Relaxed structures from a DFT study of one HF molecule in amorphous SiO2 of low density

They can include metastable forms, forms that only their symmetry keeps from distorting, and reference structures, such as a clean host or a free molecule. Many lattices were held, and may come from another functional. Learned potentials proposed many of the starting structures, and made any amorphous part.

A cell of the film with one added HF (1 F, 1 H, 72 O and 36 Si atoms), relaxed in r2SCAN+rVV10:
110
Lattice="12.4494 0.5335 -0.5064 0.535 12.3085 0.1234 -0.499 0.114 12.1183" pbc="T T T"
O 7.287 6.497 -0.183
O 4.959 5.437 -0.141
O 11.628 1.938 -0.047
Si 7.796 3.285 0.048
Si 11.585 10.525 0.032
Si 4.293 9.168 0.081
Si 10.785 3.231 0.413
O 9.22 2.826 0.681
O 11.172 6.379 0.654
Si 6.309 5.626 0.782
O 2.913 9.652 0.765
O 10.366 10.085 0.995
O 6.958 4.183 1.115
O 1.197 7.671 1.236
Si 2.033 6.285 1.263
O 5.186 8.59 1.303
O 0.444 10.151 1.487
O 11.484 3.981 1.683
Si 1.687 9.155 1.682
Si 11.99 5.53 1.793
O 1.135 5.141 1.964
O 3.422 6.617 2.039
O 5.997 6.329 2.204
Si 4.809 7.414 2.363
Si 10.292 9.868 2.594
O 8.743 9.584 3.011
O 11.26 8.657 3.052
O 2.14 9.077 3.221
O 11.702 6.105 3.27
O 10.788 11.204 3.392
O 4.617 8.101 3.801
O 6.634 10.886 4.034
Si 11.673 7.498 4.098
O 3.961 10.648 4.099
Si 3.409 9.123 4.214
Si 7.962 10.02 4.363
O 9.522 0.927 4.798
Si 5.264 11.225 4.845
Si 10.387 11.656 4.895
O 4.694 0.512 5.02
O 7.517 8.751 5.244
O 0.674 7.235 5.263
O 10.559 7.451 5.273
O 9.01 10.875 5.279
O 7.026 1.645 5.539
O 9.033 3.318 5.744
O 2.911 8.633 5.653
Si 8.615 1.756 5.836
O 11.558 11.293 5.939
Si 5.603 1.218 6.174
O 5.225 10.443 6.272
Si 1.691 7.859 6.365
O 4.826 2.494 6.784
O 7.534 5.268 6.764
Si 10.201 7.036 6.793
Si 7.455 8.476 6.836
Si 8.867 4.393 6.938
O 10.097 5.425 6.92
O 6.211 7.46 7.091
O 0.932 9.001 7.217
Si 12.477 10.795 7.155
O 8.914 1.206 7.344
O 2.299 6.644 7.253
O 8.857 7.79 7.27
O 6.409 12.41 7.46
O 5.167 5.01 7.627
Si 5.982 10.85 7.644
Si 6.429 5.982 7.701
O 7.238 9.823 7.729
O 11.389 7.444 7.786
Si 4.488 3.577 7.939
O 2.919 4.014 7.91
O 8.731 3.596 8.343
O 0.952 11.48 8.251
Si 2.383 5.477 8.382
O 11.588 10.274 8.425
Si 8.66 2.016 8.734
O 5.003 10.714 8.91
O 0.892 5.271 8.961
O 6.841 6.231 9.244
O 7.216 1.592 9.308
O 4.992 2.969 9.36
Si -0.11 6.408 9.491
O 3.342 5.968 9.602
Si 12.381 9.7 9.731
O 9.825 1.747 9.791
Si 1.381 11.667 9.823
O 2.941 12.065 9.941
O 0.664 7.756 9.952
Si 5.838 1.812 10.143
Si 4.464 11.549 10.192
O 4.932 0.484 10.292
O 11.572 6.389 10.259
O -0.117 0.414 10.469
O 1.127 10.223 10.541
Si 7.551 5.966 10.647
O 9.032 6.596 10.635
Si 10.932 1.112 10.765
O 7.572 4.36 10.884
O 11.351 9.552 10.972
Si 3.329 6.411 11.138
Si 10.397 6 11.246
O 3.577 8.008 11.209
O 10.324 4.388 11.294
O 4.479 10.524 11.448
O 10.827 12.033 11.403
O 6.341 2.213 11.639
F 3.427 3.033 11.85
O 1.941 5.98 11.868
H 3.829 3.881 11.953

A cell of the film with one added HF (1 F, 1 H, 72 O and 36 Si atoms), relaxed in r2SCAN+rVV10:
110
Lattice="12.4494 0.5335 -0.5064 0.535 12.3085 0.1234 -0.499 0.114 12.1183" pbc="T T T"
O 7.391 6.498 -0.111
O 11.623 1.925 -0.011
Si 7.795 3.299 0.062
Si 4.272 9.159 0.078
Si 11.589 10.511 0.053
Si 10.788 3.228 0.443
O 9.216 2.83 0.695
O 11.183 6.371 0.678
Si 6.335 5.653 0.802
O 2.911 9.656 0.79
O 10.363 10.078 1.011
O 6.955 4.189 1.125
Si 2.05 6.276 1.294
O 1.207 7.663 1.283
O 5.178 8.557 1.279
O 0.441 10.142 1.514
O 11.482 3.979 1.716
Si 1.69 9.152 1.71
Si 12 5.527 1.821
O 1.143 5.13 1.988
O 3.428 6.602 2.093
O 6.022 6.336 2.238
Si 4.818 7.406 2.374
Si 10.297 9.866 2.611
O 8.75 9.579 3.037
O 11.278 8.665 3.061
O 2.146 9.101 3.249
O 11.713 6.113 3.297
O 10.787 11.205 3.409
O 4.636 8.133 3.797
Si 11.701 7.514 4.112
O 3.978 10.674 4.107
O 6.653 10.908 4.057
Si 3.428 9.145 4.222
Si 7.969 10.021 4.385
O 9.528 0.922 4.825
Si 5.278 11.237 4.864
Si 10.395 11.65 4.916
O 4.709 0.521 5.062
O 0.711 7.25 5.261
O 10.603 7.503 5.303
O 7.5 8.756 5.26
O 9.022 10.865 5.307
O 7.04 1.648 5.581
O 2.939 8.66 5.668
O 9.047 3.32 5.76
Si 8.631 1.76 5.863
O 11.573 11.294 5.955
Si 5.627 1.204 6.22
O 5.231 10.442 6.284
Si 1.719 7.876 6.369
O 7.562 5.261 6.819
Si 10.215 7.058 6.807
Si 7.444 8.46 6.847
O 4.855 2.468 6.864
Si 8.911 4.405 6.948
O 10.131 5.442 6.88
O 6.209 7.432 7.103
O 0.946 9.004 7.229
Si 12.493 10.799 7.171
O 2.332 6.661 7.253
O 8.85 7.782 7.268
O 8.935 1.223 7.376
O 6.435 12.384 7.492
O 5.226 4.968 7.725
Si 5.978 10.831 7.665
Si 6.461 5.978 7.756
O 7.221 9.794 7.76
O 2.926 4.036 7.901
O 11.357 7.461 7.851
Si 4.478 3.571 7.977
O 0.967 11.486 8.267
O 8.832 3.623 8.366
Si 2.386 5.499 8.389
O 11.604 10.282 8.442
Si 8.677 2.053 8.752
O 0.884 5.292 8.931
O 4.981 10.713 8.919
O 7.176 1.705 9.253
O 6.866 6.276 9.291
O 4.853 2.936 9.456
Si -0.101 6.415 9.517
O 3.34 5.973 9.611
Si 12.395 9.705 9.749
Si 1.377 11.682 9.842
O 9.773 1.73 9.859
O 0.678 7.764 9.964
O 2.94 12.089 9.967
Si 5.84 1.805 10.159
Si 4.456 11.543 10.208
O 4.954 0.465 10.307
O 11.629 6.371 10.301
O -0.142 0.422 10.474
H 3.474 3.144 10.489
O 9.083 6.581 10.626
O 1.133 10.239 10.563
Si 7.592 5.978 10.683
Si 10.92 1.105 10.798
O 7.575 4.362 10.887
F 2.713 3.272 11.036
O 11.365 9.544 10.989
Si 3.339 6.42 11.153
O 3.526 8.039 11.175
O 10.345 4.376 11.318
Si 10.434 5.988 11.267
O 10.83 12.019 11.426
O 4.468 10.53 11.467
O 6.341 2.215 11.647
O 1.957 6.002 11.897
O 4.524 5.671 11.972

A cell of the film with one added HF (1 F, 1 H, 72 O and 36 Si atoms), relaxed in r2SCAN+rVV10:
110
Lattice="12.5069 0.0057 0.1266 0.0006 11.9632 -0.1631 0.1262 -0.1593 12.4645" pbc="T T T"
O 10.32 1.175 0.116
Si 12.243 10.356 0.182
O 6.26 5.502 0.255
O 3.659 3.167 0.605
Si 6.969 1.171 0.677
Si 3.829 1.564 0.711
Si 7.506 6.373 0.801
O 0.576 11.528 0.814
O 5.385 1.207 1.112
O 3.262 5.657 1.145
Si 2.494 7.075 1.126
Si 12.115 5.754 1.189
O 0.9 6.709 1.181
O 11.225 9.582 1.179
O 8.55 5.417 1.584
Si 9.76 1.119 1.651
O 2.802 0.952 1.781
O 8.143 1.345 1.779
O 10.873 6.552 1.839
O 7.048 7.524 1.866
O 12.251 4.334 1.96
Si 1.603 11.914 2.015
O 10.119 11.681 2.226
O 2.961 8.002 2.349
O 10.514 2.312 2.411
Si 10.266 10.075 2.397
O 8.781 9.42 2.457
O 2.264 10.549 2.554
Si 9.637 5.91 2.689
Si 11.282 3.574 3.027
Si 7.92 8.184 3.071
O 0.757 0.707 3.322
Si 2.41 9.155 3.34
O 10.189 4.661 3.547
O 8.971 7.052 3.611
O 11.026 9.599 3.734
O 0.97 8.642 3.841
O 12.225 3.071 4.217
O 6.94 8.574 4.29
Si 0.345 1.659 4.548
O 3.401 9.364 4.584
Si 12.154 9.094 4.756
O 11.738 0.899 5.543
O 1.612 2.011 5.481
O 11.672 7.819 5.62
O 12.506 10.348 5.738
O 9.973 11.014 5.808
Si 6.798 8.936 5.862
O 7.423 10.421 6.061
Si 3.73 9.515 6.153
Si 11.461 11.509 6.186
O 5.256 9 6.333
O 3.483 11.049 6.628
O 7.668 7.898 6.785
Si 8.76 10.845 6.846
Si 1.765 2.441 7.031
O 2.74 8.607 7.037
Si 11.721 7.269 7.143
O 1.873 4.033 7.201
O 12.312 5.753 7.242
O 3.048 1.607 7.567
O 10.198 7.283 7.666
O 8.579 0.282 7.768
O 11.546 11.779 7.782
O 0.47 2.012 7.916
Si 8.83 8.099 7.925
O 0.246 8.191 7.896
O 9.156 9.689 7.922
Si 3.006 0.04 8.006
Si 1.054 5.175 7.992
O 2.107 6.385 8.227
Si 1.844 7.989 8.212
O 1.51 11.689 8.412
Si 0.148 0.621 8.682
O 4.001 11.776 9.064
Si 8.391 0.46 9.35
O 0.507 4.613 9.435
O 8.328 7.638 9.374
O 7.911 1.981 9.547
O 2.286 8.64 9.645
O 7.31 11.311 9.667
O 9.699 0.164 10.212
O 12.136 0.955 10.312
O 5.472 1.631 10.382
O 6.598 4.088 10.353
O 6.148 6.707 10.489
Si 4.543 0.324 10.628
Si 6.818 2.518 10.591
Si 7.481 7.618 10.728
O 0.984 6.764 10.751
Si 0.722 5.19 10.925
Si 1.808 8.101 11.101
Si 6.812 10.683 11.076
O 5.232 10.976 11.126
Si 10.933 0.296 11.21
O 4.3 4.886 11.211
Si 5.86 5.266 11.174
O 7.105 9.12 11.173
F 9.69 3.976 11.336
O 11.475 10.799 11.454
H 10.468 4.449 11.6
O 3.47 0.791 11.742
O 1.865 4.363 11.726
O 0.892 9.168 11.856
O 8.299 6.938 11.961
O 7.306 2.234 12.104
O 11.942 5.176 12.077
O 2.949 7.676 12.177
O 7.455 11.525 12.306
Si 3.336 4.4 12.414

A cell of the film with one added HF (1 F, 1 H, 72 O and 36 Si atoms), relaxed in r2SCAN+rVV10:
110
Lattice="12.5069 0.0057 0.1266 0.0006 11.9632 -0.1631 0.1262 -0.1593 12.4645" pbc="T T T"
Si 3.195 4.531 -0.018
O 10.34 1.155 0.117
Si 12.285 10.353 0.188
O 6.244 5.509 0.287
Si 6.996 1.144 0.678
Si 3.846 1.554 0.736
O 3.638 3.152 0.678
Si 7.503 6.4 0.773
O 0.596 11.56 0.777
O 5.413 1.209 1.107
O 3.265 5.659 1.147
Si 2.501 7.08 1.135
Si 12.12 5.773 1.204
O 0.909 6.734 1.209
O 11.268 9.595 1.187
O 8.559 5.451 1.549
Si 9.788 1.114 1.664
O 2.849 0.889 1.805
O 8.168 1.303 1.786
O 7.069 7.582 1.81
O 10.885 6.58 1.87
O 12.267 4.37 2.019
Si 1.595 11.917 2.019
O 10.184 11.691 2.248
O 10.519 2.34 2.384
O 2.98 8.011 2.355
O 8.817 9.447 2.445
Si 10.308 10.079 2.41
O 2.164 10.524 2.58
Si 9.63 5.934 2.677
Si 11.266 3.599 3.041
Si 7.924 8.222 3.037
O 0.74 0.757 3.285
Si 2.397 9.135 3.358
O 10.148 4.671 3.538
O 8.943 7.071 3.594
O 11.064 9.584 3.738
O 0.987 8.568 3.888
O 6.925 8.638 4.23
O 12.156 3.066 4.259
Si 0.318 1.66 4.548
O 3.398 9.39 4.585
Si 12.167 9.052 4.777
O 11.745 0.851 5.541
O 1.59 2.017 5.473
O 11.65 7.795 5.641
Si 6.806 8.964 5.813
O 12.527 10.312 5.752
O 9.987 10.965 5.835
O 7.418 10.453 6.04
Si 3.74 9.515 6.154
Si 11.476 11.467 6.198
O 5.27 9.005 6.309
O 3.501 11.047 6.643
O 7.706 7.914 6.683
Si 8.75 10.838 6.854
Si 1.75 2.442 7.023
O 2.759 8.599 7.038
O 1.847 4.031 7.205
Si 11.705 7.266 7.175
O 12.285 5.747 7.29
O 3.04 1.611 7.55
O 10.179 7.291 7.682
O 8.596 0.288 7.768
O 11.564 11.746 7.795
O 0.461 1.994 7.912
Si 8.798 8.088 7.901
O 0.257 8.195 7.89
Si 3.021 0.049 8.008
Si 1.041 5.169 8.021
O 9.088 9.687 7.952
O 2.104 6.376 8.224
Si 1.852 7.98 8.207
O 1.531 11.685 8.427
Si 0.163 0.604 8.682
O 4.021 11.818 9.066
Si 8.4 0.462 9.348
O 8.155 7.548 9.26
O 0.515 4.596 9.464
O 7.948 1.993 9.564
O 2.3 8.628 9.641
O 7.299 11.338 9.665
O 9.706 0.139 10.216
O 12.149 0.934 10.316
O 5.498 1.643 10.408
O 6.645 4.097 10.403
F 10.494 8.603 10.366
O 6.067 6.701 10.522
Si 4.556 0.34 10.64
Si 6.845 2.519 10.611
Si 7.431 7.594 10.677
H 10.822 9.446 10.658
O 1.025 6.738 10.761
Si 0.708 5.173 10.962
Si 1.828 8.083 11.097
O 7.104 9.111 11.117
Si 6.811 10.673 11.062
O 5.234 10.982 11.128
Si 10.942 0.29 11.207
O 4.303 4.8 11.234
Si 5.841 5.253 11.209
O 11.474 10.769 11.445
O 1.86 4.329 11.749
O 3.486 0.81 11.755
O 0.91 9.173 11.831
O 8.269 6.907 11.892
O 7.368 2.212 12.112
O 11.957 5.186 12.117
O 2.965 7.688 12.19
O 7.465 11.497 12.302

A cell of the film with one added HF (1 F, 1 H, 72 O and 36 Si atoms), relaxed in r2SCAN+rVV10:
110
Lattice="12.5069 0.0057 0.1266 0.0006 11.9632 -0.1631 0.1262 -0.1593 12.4645" pbc="T T T"
O 10.292 1.184 0.108
Si 12.238 10.323 0.185
O 6.256 5.513 0.269
F 0.64 2.201 0.54
Si 6.972 1.16 0.673
Si 3.819 1.556 0.717
O 3.64 3.16 0.656
Si 7.494 6.399 0.809
O 0.602 11.434 0.848
H 0.367 3.041 0.892
O 5.391 1.218 1.088
O 3.277 5.658 1.14
Si 2.496 7.069 1.133
Si 12.106 5.762 1.163
O 0.906 6.69 1.208
O 11.177 9.563 1.151
O 8.551 5.439 1.574
Si 9.755 1.111 1.65
O 2.864 0.865 1.798
O 8.136 1.32 1.787
O 12.222 4.309 1.933
O 10.882 6.553 1.85
O 7.043 7.547 1.875
Si 1.612 11.895 2.026
O 10.14 11.683 2.228
O 10.477 2.323 2.416
O 2.962 8.001 2.353
Si 10.27 10.073 2.398
O 8.775 9.442 2.491
O 2.243 10.544 2.642
Si 9.634 5.929 2.686
Si 11.246 3.573 3.04
Si 7.912 8.201 3.087
O 0.76 0.736 3.296
Si 2.416 9.131 3.374
O 10.178 4.68 3.55
O 8.967 7.065 3.612
O 11.062 9.592 3.714
O 0.99 8.588 3.893
O 12.21 3.081 4.212
O 6.928 8.574 4.305
Si 0.347 1.667 4.531
O 3.431 9.32 4.603
Si 12.164 9.083 4.764
O 11.743 0.9 5.524
O 1.612 2.03 5.459
O 11.64 7.833 5.642
O 12.518 10.351 5.729
O 9.982 11.012 5.797
Si 6.804 8.94 5.878
O 7.436 10.422 6.067
Si 3.741 9.509 6.17
Si 11.471 11.511 6.173
O 5.27 9.008 6.371
O 3.481 11.048 6.626
O 7.683 7.899 6.789
Si 8.777 10.844 6.845
Si 1.765 2.45 7.011
O 2.749 8.609 7.054
O 1.878 4.041 7.184
O 12.314 5.755 7.249
Si 11.72 7.271 7.161
O 3.047 1.613 7.543
O 10.201 7.273 7.702
O 8.596 0.279 7.771
O 11.552 11.785 7.767
O 0.468 2.019 7.891
Si 8.838 8.102 7.934
O 0.253 8.193 7.904
O 9.175 9.689 7.921
Si 3.005 0.05 7.996
Si 1.061 5.173 7.993
O 2.114 6.383 8.224
Si 1.85 7.986 8.222
O 1.511 11.705 8.412
Si 0.146 0.635 8.67
O 4.006 11.805 9.052
Si 8.404 0.446 9.354
O 0.522 4.591 9.429
O 8.309 7.653 9.379
O 7.937 1.975 9.557
O 2.294 8.636 9.653
O 7.306 11.308 9.661
O 9.702 0.137 10.224
O 12.116 0.98 10.289
O 5.483 1.645 10.381
O 6.651 4.091 10.377
O 6.134 6.691 10.487
Si 4.535 0.347 10.623
Si 6.834 2.51 10.595
O 1.005 6.738 10.726
Si 7.454 7.623 10.725
Si 0.718 5.171 10.923
Si 1.804 8.079 11.098
Si 6.793 10.685 11.069
O 5.219 10.997 11.119
Si 10.946 0.304 11.213
O 4.321 4.827 11.219
Si 5.867 5.253 11.186
O 7.054 9.117 11.167
O 11.511 10.822 11.459
O 3.465 0.823 11.73
O 1.877 4.364 11.728
O 0.847 9.11 11.845
O 8.279 6.953 11.96
O 7.346 2.224 12.102
O 11.958 5.174 12.077
O 2.943 7.672 12.184
O 7.451 11.514 12.298
Si 3.34 4.382 12.427

A cell of the film with one added HF (1 F, 1 H, 72 O and 36 Si atoms), relaxed in r2SCAN+rVV10:
110
Lattice="12.5069 0.0057 0.1266 0.0006 11.9632 -0.1631 0.1262 -0.1593 12.4645" pbc="T T T"
Si 3.208 4.539 0.002
Si 12.292 10.351 0.151
O 6.252 5.496 0.275
Si 6.983 1.167 0.697
O 3.648 3.178 0.732
O 0.624 11.547 0.749
Si 3.843 1.577 0.789
Si 7.505 6.385 0.777
O 5.408 1.225 1.157
O 3.279 5.674 1.159
Si 12.131 5.771 1.17
O 0.917 6.737 1.19
Si 2.509 7.088 1.158
O 11.338 9.557 1.192
O 8.577 5.43 1.522
Si 9.791 1.096 1.63
O 2.842 0.905 1.85
O 8.176 1.32 1.785
O 10.896 6.564 1.843
O 7.062 7.532 1.846
O 12.275 4.349 1.948
Si 1.593 11.902 2.009
O 10.172 11.651 2.182
O 10.563 2.289 2.371
O 2.969 7.996 2.398
O 8.845 9.385 2.388
Si 10.328 10.045 2.372
O 2.17 10.504 2.552
Si 9.65 5.901 2.652
Si 11.3 3.571 2.989
Si 7.959 8.184 3.036
O 0.716 0.702 3.287
Si 2.384 9.143 3.376
O 10.175 4.632 3.494
O 8.976 7.028 3.587
O 11.037 9.571 3.738
O 0.971 8.587 3.916
O 12.228 3.079 4.197
O 6.999 8.617 4.249
Si 0.32 1.652 4.522
O 3.373 9.434 4.599
Si 12.147 9.083 4.79
O 11.695 0.908 5.508
O 1.589 1.975 5.463
O 11.643 7.849 5.701
O 12.486 10.37 5.732
Si 6.819 8.933 5.826
O 9.932 11.026 5.79
O 7.387 10.434 6.07
O 5.267 8.936 6.241
Si 3.762 9.51 6.16
Si 11.422 11.522 6.16
O 7.716 7.902 6.732
O 3.556 11.029 6.695
Si 8.727 10.861 6.843
Si 1.742 2.423 7.008
O 2.757 8.595 7.028
O 1.839 4.018 7.165
Si 11.719 7.291 7.22
O 12.297 5.769 7.297
O 3.029 1.597 7.548
O 8.54 0.293 7.773
O 10.205 7.319 7.77
O 11.502 11.789 7.756
O 0.451 2 7.902
Si 8.811 8.123 7.931
O 9.136 9.713 7.923
Si 2.995 0.039 8.018
Si 1.059 5.158 7.998
O 0.285 8.191 7.961
O 2.138 6.355 8.198
Si 1.888 7.955 8.204
O 1.478 11.66 8.355
Si 0.124 0.602 8.652
F 5.034 9.07 9.068
O 3.91 11.835 9.144
O 8.218 7.675 9.348
Si 8.365 0.437 9.361
O 0.554 4.591 9.449
H 4.17 8.964 9.439
O 7.929 1.97 9.594
O 2.43 8.584 9.642
O 7.262 11.311 9.675
O 9.682 0.103 10.2
O 12.119 0.917 10.288
O 5.466 1.655 10.402
O 6.636 4.096 10.379
O 6.075 6.696 10.511
Si 6.82 2.518 10.618
Si 4.511 0.373 10.68
O 1.088 6.737 10.73
Si 7.395 7.637 10.714
Si 0.745 5.173 10.944
Si 1.87 8.081 11.107
Si 6.761 10.687 11.086
Si 10.921 0.257 11.19
O 4.306 4.803 11.244
Si 5.847 5.249 11.199
O 7.042 9.124 11.219
O 5.191 11.025 11.182
O 11.462 10.771 11.461
O 3.465 0.863 11.806
O 1.873 4.332 11.763
O 0.928 9.188 11.761
O 8.255 6.934 11.91
O 7.317 2.245 12.134
O 11.974 5.222 12.071
O 2.988 7.713 12.222
O 7.442 11.53 12.301
O 10.433 1.01 12.542

A cell of the film with one added HF (1 F, 1 H, 72 O and 36 Si atoms), relaxed in r2SCAN+rVV10:
110
Lattice="12.5069 0.0057 0.1266 0.0006 11.9632 -0.1631 0.1262 -0.1593 12.4645" pbc="T T T"
O 6.234 5.53 0.247
Si 12.176 10.336 0.179
Si 6.938 1.202 0.646
Si 3.771 1.584 0.639
O 3.583 3.183 0.563
Si 7.473 6.407 0.798
O 0.504 11.482 0.839
O 5.345 1.254 1.03
O 3.243 5.683 1.101
Si 2.454 7.09 1.084
O 11.135 9.562 1.148
Si 12.083 5.762 1.185
O 0.866 6.73 1.179
Si 9.718 1.14 1.63
O 8.518 5.442 1.564
O 2.784 0.907 1.703
O 8.101 1.377 1.763
O 10.846 6.568 1.851
O 7.014 7.554 1.862
O 12.239 4.371 2.007
Si 1.56 11.927 1.991
O 10.078 11.696 2.192
O 2.94 8.044 2.283
O 10.488 2.332 2.369
Si 10.225 10.091 2.388
O 8.74 9.446 2.498
O 2.216 10.58 2.585
Si 9.605 5.922 2.679
Si 11.243 3.588 3.02
Si 7.881 8.195 3.08
O 0.744 0.769 3.286
Si 2.386 9.16 3.312
O 10.127 4.658 3.532
O 8.928 7.057 3.607
O 11.035 9.648 3.706
O 0.956 8.619 3.82
O 12.134 3.067 4.243
O 6.889 8.57 4.293
Si 0.31 1.672 4.538
O 3.388 9.338 4.556
Si 12.143 9.09 4.725
O 11.744 0.867 5.546
O 1.571 2.045 5.471
O 11.623 7.819 5.574
O 12.515 10.322 5.733
O 9.985 10.983 5.829
Si 6.763 8.952 5.859
O 7.415 10.43 6.034
Si 3.695 9.521 6.125
Si 11.475 11.48 6.194
O 5.227 9.036 6.338
O 3.433 11.063 6.574
O 7.625 7.915 6.789
Si 8.742 10.849 6.836
Si 1.734 2.46 7.021
O 2.708 8.618 7.015
Si 11.68 7.281 7.102
O 1.825 4.049 7.207
O 12.265 5.765 7.213
O 3.028 1.628 7.535
O 10.159 7.306 7.632
O 8.559 0.306 7.724
O 0.204 8.213 7.844
O 11.573 11.75 7.795
O 0.458 2.005 7.929
Si 8.795 8.112 7.919
O 9.102 9.707 7.939
Si 3.014 0.059 7.967
Si 0.995 5.192 7.987
O 2.052 6.401 8.212
Si 1.796 8.006 8.182
O 1.542 11.703 8.441
Si 0.167 0.607 8.685
O 4.062 11.804 8.982
Si 8.391 0.506 9.305
O 0.423 4.635 9.418
O 8.311 7.627 9.367
O 7.923 2.032 9.511
O 2.222 8.665 9.613
O 7.325 11.364 9.659
O 9.732 0.229 10.125
O 12.173 0.938 10.346
O 5.477 1.671 10.336
O 6.634 4.133 10.346
O 6.118 6.739 10.485
Si 4.551 0.357 10.566
Si 6.818 2.553 10.557
O 0.862 6.81 10.693
Si 7.457 7.642 10.716
Si 0.635 5.229 10.91
Si 1.731 8.108 11.06
O 7.1 9.155 11.136
Si 6.808 10.718 11.052
O 5.229 11.014 11.082
Si 10.896 0.292 11.201
O 4.305 4.867 11.178
Si 5.847 5.291 11.164
O 11.408 10.794 11.45
H 0.629 1.681 11.531
O 3.449 0.824 11.648
O 1.86 4.463 11.637
O 0.836 9.18 11.833
O 8.266 6.967 11.955
O 7.324 2.253 12.063
O 11.912 5.179 12.097
O 2.883 7.666 12.115
O 7.438 11.549 12.293
F 0.8 2.005 12.403
Si 3.298 4.428 12.368
O 10.368 1.029 12.539

A cell of the film with one added HF (1 F, 1 H, 72 O and 36 Si atoms), relaxed in r2SCAN+rVV10:
110
Lattice="12.5069 0.0057 0.1266 0.0006 11.9632 -0.1631 0.1262 -0.1593 12.4645" pbc="T T T"
O 10.346 1.213 0.137
Si 12.241 10.337 0.212
O 6.245 5.508 0.294
O 3.642 3.149 0.612
Si 6.992 1.17 0.695
Si 3.836 1.549 0.725
Si 7.498 6.373 0.836
O 0.587 11.504 0.843
O 5.403 1.219 1.116
O 3.241 5.64 1.148
Si 2.48 7.062 1.147
Si 12.105 5.743 1.215
O 0.889 6.71 1.218
O 11.26 9.538 1.225
O 8.54 5.405 1.608
Si 9.783 1.116 1.671
O 2.823 0.921 1.8
O 8.166 1.35 1.799
O 10.866 6.539 1.88
O 7.051 7.528 1.898
O 12.26 4.333 2.009
Si 1.611 11.9 2.044
O 10.137 11.66 2.216
O 2.968 7.988 2.366
Si 10.29 10.057 2.422
O 10.539 2.289 2.457
O 8.806 9.402 2.491
O 2.26 10.536 2.602
Si 9.632 5.89 2.717
Si 11.29 3.565 3.065
Si 7.932 8.176 3.103
O 0.772 0.715 3.342
Si 2.422 9.132 3.368
O 10.177 4.638 3.574
O 8.963 7.028 3.644
O 11.052 9.611 3.768
O 0.988 8.612 3.882
O 12.224 3.065 4.266
O 6.957 8.578 4.319
Si 0.349 1.649 4.58
O 3.426 9.331 4.605
Si 12.173 9.083 4.786
O 1.611 1.999 5.522
O 11.75 0.873 5.573
O 11.668 7.812 5.645
O 12.537 10.33 5.773
Si 6.822 8.925 5.895
O 10 10.974 5.857
O 7.44 10.41 6.108
Si 3.755 9.484 6.173
Si 11.485 11.485 6.225
O 5.279 8.97 6.364
O 3.519 11.021 6.643
O 7.696 7.883 6.808
Si 8.78 10.829 6.892
Si 1.782 2.415 7.071
O 2.763 8.576 7.056
Si 11.731 7.26 7.165
O 1.88 4.009 7.255
O 12.324 5.74 7.254
O 3.076 1.584 7.582
O 10.216 7.272 7.707
O 8.611 0.279 7.79
O 11.578 11.754 7.821
O 0.266 8.174 7.913
Si 3.043 0.015 8.018
O 0.506 1.985 7.984
Si 1.058 5.166 8.014
Si 8.844 8.082 7.96
O 9.161 9.675 7.976
Si 1.862 7.972 8.234
O 2.114 6.362 8.266
O 1.549 11.649 8.417
Si 0.188 0.576 8.726
O 4.04 11.765 9.077
Si 8.425 0.486 9.369
O 8.328 7.603 9.399
O 7.898 1.993 9.544
F 10.634 3.149 9.543
H 11.472 3.575 9.47
O 0.445 4.608 9.454
O 2.304 8.625 9.662
O 7.355 11.328 9.701
O 9.738 0.216 10.229
O 12.225 0.869 10.376
O 5.468 1.642 10.418
O 6.622 4.097 10.4
O 6.139 6.712 10.526
Si 4.562 0.314 10.649
Si 6.821 2.518 10.608
O 0.988 6.751 10.75
Si 7.484 7.61 10.754
Si 0.693 5.188 10.964
Si 1.804 8.09 11.114
Si 6.847 10.686 11.098
O 5.266 10.975 11.142
Si 10.958 0.299 11.246
O 4.304 4.869 11.225
Si 5.857 5.269 11.209
O 7.135 9.121 11.187
O 11.417 10.785 11.532
O 1.868 4.341 11.699
O 3.48 0.762 11.761
O 0.879 9.169 11.839
O 8.293 6.921 11.988
O 7.347 2.223 12.11
O 11.948 5.173 12.119
O 2.935 7.671 12.201
O 7.479 11.517 12.341
Si 3.324 4.383 12.417
